Relaxed structures: Pm-3m HoRh(100) on P21/c ZrO2(11-1)

4 cells of HoRh(100) on 1 of ZrO2(11-1), with [001] along [101]; the film is strained by +0.7% and −3.0% in the plane and +1.4% along its normal. The learned potential PET-MAD placed the film on the substrate, for up to three pairs of terminations. DFT then relaxed up to 6 Å on each side of the interface, with the rest of the substrate held and the rest of the film rigid, and the same atoms of each slab alone.

The interface (16 Ho, 48 O, 16 Rh and 24 Zr atoms), relaxed in r2SCAN+rVV10:
104
Lattice="6.7735 0 0 3.2502 6.5664 0 0 0 44.8" pbc="T T F"
O 4.405 2.139 6.564
O 1.409 1.271 7.012
O 6.147 4.508 7.1
O 6.006 0.114 7.492
Zr 6.158 2.23 7.455
O 3.123 4.295 7.713
Zr 4.511 5.889 7.731
Zr 3.013 2.236 7.995
Zr 7.934 5.181 8.01
O 3.235 0.074 8.526
O 7.782 3.197 8.709
O 4.978 2.363 9.061
O 4.263 6.176 9.7
O 8.239 5.456 10.092
O 2.769 2.034 10.286
Zr 6.24 6.392 10.631
O 6.053 4.342 10.779
Zr 8.021 3.399 10.867
Zr 4.729 2.778 11.053
O 6.696 1.851 11.183
Zr 9.738 6.395 11.325
O 3.222 4.189 11.647
O 4.497 0.752 11.83
O 4.926 6.53 12.207
O 7.801 3.821 12.892
O 4.98 3.032 13.269
O 9.509 6.17 13.459
Zr 2.99 3.955 13.791
O 2.789 1.919 13.946
Zr 4.752 1.017 14.054
Zr 1.475 0.35 14.212
O 6.688 6.014 14.32
Zr 6.487 3.979 14.475
O 6.742 1.763 14.806
O 4.497 4.901 14.996
O 8.45 4.113 15.374
O 4.551 1.404 16.058
O 1.73 0.616 16.436
O 6.259 3.754 16.626
Zr 6.514 1.538 16.957
O 9.563 6.069 17.113
Zr 4.752 5.167 17.221
Zr 8.249 4.5 17.379
O 3.438 3.598 17.486
Zr 3.237 1.562 17.642
O 6.742 5.913 17.973
O 1.247 2.485 18.163
O 5.2 1.696 18.541
O 4.551 5.554 19.225
O 8.492 4.764 19.598
O 3.001 1.333 19.786
Zr 6.516 5.684 20.113
Zr 1.5 2.744 20.385
O 6.314 3.654 20.353
Zr 4.975 2.066 20.549
O 6.947 1.173 20.656
Zr 3.216 5.705 20.811
O 3.484 3.508 21.116
O 4.74 0.051 21.337
O 5.24 5.914 21.73
O 8.121 3.032 22.423
O 5.122 2.28 22.739
O 2.984 5.463 22.926
Zr 3.215 3.257 23.337
Zr 5.093 0.322 23.653
Zr 4.968 6.246 23.689
O 3.094 1.205 23.948
Zr 6.617 3.234 23.857
O 7.067 1.107 24.236
O 7.029 5.31 24.169
O 4.753 4.313 24.389
O 2.199 3.517 25.098
Ho 3.351 1.436 26.365
Ho 6.737 1.379 26.519
Ho 3.825 4.531 26.473
Ho 7.33 4.654 26.481
Rh 5.244 6.271 28.099
Rh 5.244 2.978 28.216
Rh 8.633 6.256 28.198
Rh 1.89 2.923 28.274
Ho 3.608 1.313 29.875
Ho 6.997 1.318 29.919
Ho 3.574 4.604 29.897
Ho 6.958 4.605 29.889
Rh 1.9 2.965 31.584
Rh 5.286 2.965 31.584
Rh 5.218 6.248 31.584
Rh 8.605 6.248 31.584
Ho 3.627 1.323 33.294
Ho 7.014 1.323 33.294
Ho 3.559 4.606 33.294
Ho 6.946 4.606 33.294
Rh 1.897 2.963 34.956
Rh 5.284 2.963 34.956
Rh 5.216 6.246 34.956
Rh 8.602 6.246 34.956
Ho 3.624 1.318 36.761
Ho 7.011 1.318 36.761
Ho 3.555 4.601 36.761
Ho 6.942 4.601 36.761
Rh 1.895 2.96 38.143
Rh 5.282 2.96 38.143
Rh 5.214 6.243 38.143
Rh 8.6 6.243 38.143

The strained slab of Pm-3m HoRh(100) alone (16 Ho and 16 Rh atoms), relaxed in r2SCAN+rVV10:
32
Lattice="6.7735 0 0 3.2502 6.5664 0 0 0 25.6" pbc="T T F"
Ho 3.487 1.417 7.048
Ho 6.874 1.417 7.048
Ho 3.419 4.7 7.048
Ho 6.806 4.7 7.048
Rh 1.76 3.058 8.575
Rh 5.146 3.058 8.575
Rh 5.078 6.341 8.575
Rh 8.465 6.341 8.575
Ho 3.487 1.417 10.41
Ho 6.874 1.417 10.41
Ho 3.419 4.7 10.41
Ho 6.806 4.7 10.41
Rh 1.759 3.058 12.089
Rh 5.146 3.058 12.089
Rh 5.078 6.341 12.089
Rh 8.465 6.341 12.089
Ho 3.487 1.417 13.8
Ho 6.874 1.417 13.8
Ho 3.419 4.7 13.8
Ho 6.805 4.7 13.8
Rh 1.757 3.057 15.462
Rh 5.144 3.057 15.462
Rh 5.076 6.34 15.462
Rh 8.462 6.34 15.462
Ho 3.484 1.411 17.266
Ho 6.87 1.411 17.266
Ho 3.415 4.694 17.266
Ho 6.802 4.694 17.266
Rh 1.755 3.053 18.648
Rh 5.142 3.053 18.648
Rh 5.073 6.336 18.648
Rh 8.46 6.336 18.648

The interface (16 Ho, 48 O, 16 Rh and 24 Zr atoms), relaxed in r2SCAN+rVV10:
104
Lattice="6.7735 0 0 3.2502 6.5664 0 0 0 44.8" pbc="T T F"
O 4.405 2.139 6.762
O 1.409 1.271 7.21
O 6.147 4.508 7.298
O 6.006 0.114 7.69
Zr 6.158 2.23 7.653
O 3.123 4.295 7.911
Zr 4.511 5.889 7.929
Zr 3.013 2.236 8.193
Zr 7.934 5.181 8.208
O 3.235 0.074 8.724
O 7.782 3.197 8.907
O 4.978 2.363 9.259
O 4.263 6.176 9.898
O 8.239 5.456 10.29
O 2.769 2.034 10.484
Zr 6.24 6.392 10.829
O 6.053 4.342 10.977
Zr 8.021 3.399 11.065
Zr 4.729 2.778 11.252
O 6.696 1.851 11.381
Zr 9.738 6.395 11.523
O 3.222 4.189 11.845
O 4.497 0.752 12.028
O 4.926 6.53 12.405
O 7.801 3.821 13.09
O 4.98 3.032 13.467
O 9.509 6.17 13.657
Zr 2.99 3.955 13.989
O 2.789 1.919 14.144
Zr 4.752 1.017 14.252
Zr 1.475 0.35 14.41
O 6.688 6.014 14.518
Zr 6.487 3.979 14.673
O 6.742 1.763 15.005
O 4.497 4.901 15.195
O 8.45 4.113 15.572
O 4.551 1.404 16.257
O 1.73 0.616 16.634
O 6.259 3.754 16.824
Zr 6.514 1.538 17.155
O 9.563 6.069 17.311
Zr 4.752 5.167 17.419
Zr 8.249 4.5 17.577
O 3.438 3.598 17.685
Zr 3.237 1.562 17.84
O 6.742 5.913 18.171
O 1.247 2.485 18.361
O 5.2 1.696 18.739
O 4.551 5.554 19.423
O 8.492 4.781 19.805
O 3.008 1.329 19.991
Zr 6.506 5.689 20.322
O 6.299 3.66 20.48
Zr 1.49 2.749 20.57
Zr 4.989 2.085 20.749
O 6.946 1.172 20.829
Zr 3.236 5.709 21.011
O 3.478 3.492 21.316
O 4.751 0.054 21.577
O 5.221 5.913 21.936
O 8.062 3.105 22.562
O 5.207 2.299 22.92
O 2.997 5.447 23.122
Zr 3.234 3.254 23.497
Zr 5.097 0.318 23.734
Zr 5 6.212 23.943
O 3.154 1.21 23.986
O 7.014 5.339 24.118
Zr 6.761 3.238 24.17
O 7.018 1.091 24.303
O 4.8 4.218 24.5
O 1.917 3.396 25.021
Rh 3.854 1.382 26.226
Rh 6.965 5.069 26.336
Rh 7.017 1.29 26.377
Rh 4.003 4.823 26.407
Ho 2.022 3.177 27.223
Ho 5.457 3.13 27.751
Ho 8.744 6.374 27.821
Ho 5.378 6.52 27.867
Rh 3.781 1.564 29.447
Rh 7.158 1.555 29.441
Rh 3.697 4.782 29.445
Rh 7.099 4.774 29.438
Ho 2.049 3.169 31.086
Ho 5.436 3.169 31.086
Ho 5.368 6.452 31.086
Ho 8.755 6.452 31.086
Rh 3.777 1.527 32.797
Rh 7.164 1.527 32.797
Rh 3.709 4.81 32.797
Rh 7.095 4.81 32.797
Ho 2.053 3.171 34.523
Ho 5.439 3.171 34.523
Ho 5.371 6.454 34.523
Ho 8.758 6.454 34.523
Rh 3.774 1.526 36.336
Rh 7.161 1.526 36.336
Rh 3.706 4.809 36.336
Rh 7.093 4.809 36.336
Ho 2.05 3.17 37.943
Ho 5.436 3.17 37.943
Ho 5.368 6.453 37.943
Ho 8.755 6.453 37.943

The strained slab of Pm-3m HoRh(100) alone (16 Ho and 16 Rh atoms), relaxed in r2SCAN+rVV10:
32
Lattice="6.7735 0 0 3.2502 6.5664 0 0 0 25.6" pbc="T T F"
Rh 3.787 1.538 7.094
Rh 7.173 1.538 7.094
Rh 3.718 4.822 7.094
Rh 7.105 4.822 7.094
Ho 2.059 3.18 8.406
Ho 5.446 3.18 8.406
Ho 5.378 6.463 8.406
Ho 8.765 6.463 8.406
Rh 3.787 1.539 10.164
Rh 7.174 1.539 10.164
Rh 3.719 4.822 10.164
Rh 7.106 4.822 10.164
Ho 2.06 3.181 11.799
Ho 5.447 3.181 11.799
Ho 5.379 6.464 11.799
Ho 8.765 6.464 11.799
Rh 3.788 1.539 13.509
Rh 7.174 1.539 13.509
Rh 3.719 4.822 13.509
Rh 7.106 4.822 13.509
Ho 2.063 3.183 15.236
Ho 5.45 3.183 15.236
Ho 5.382 6.466 15.236
Ho 8.769 6.466 15.236
Rh 3.785 1.538 17.048
Rh 7.172 1.538 17.048
Rh 3.717 4.821 17.048
Rh 7.103 4.821 17.048
Ho 2.06 3.182 18.655
Ho 5.447 3.182 18.655
Ho 5.379 6.465 18.655
Ho 8.766 6.465 18.655
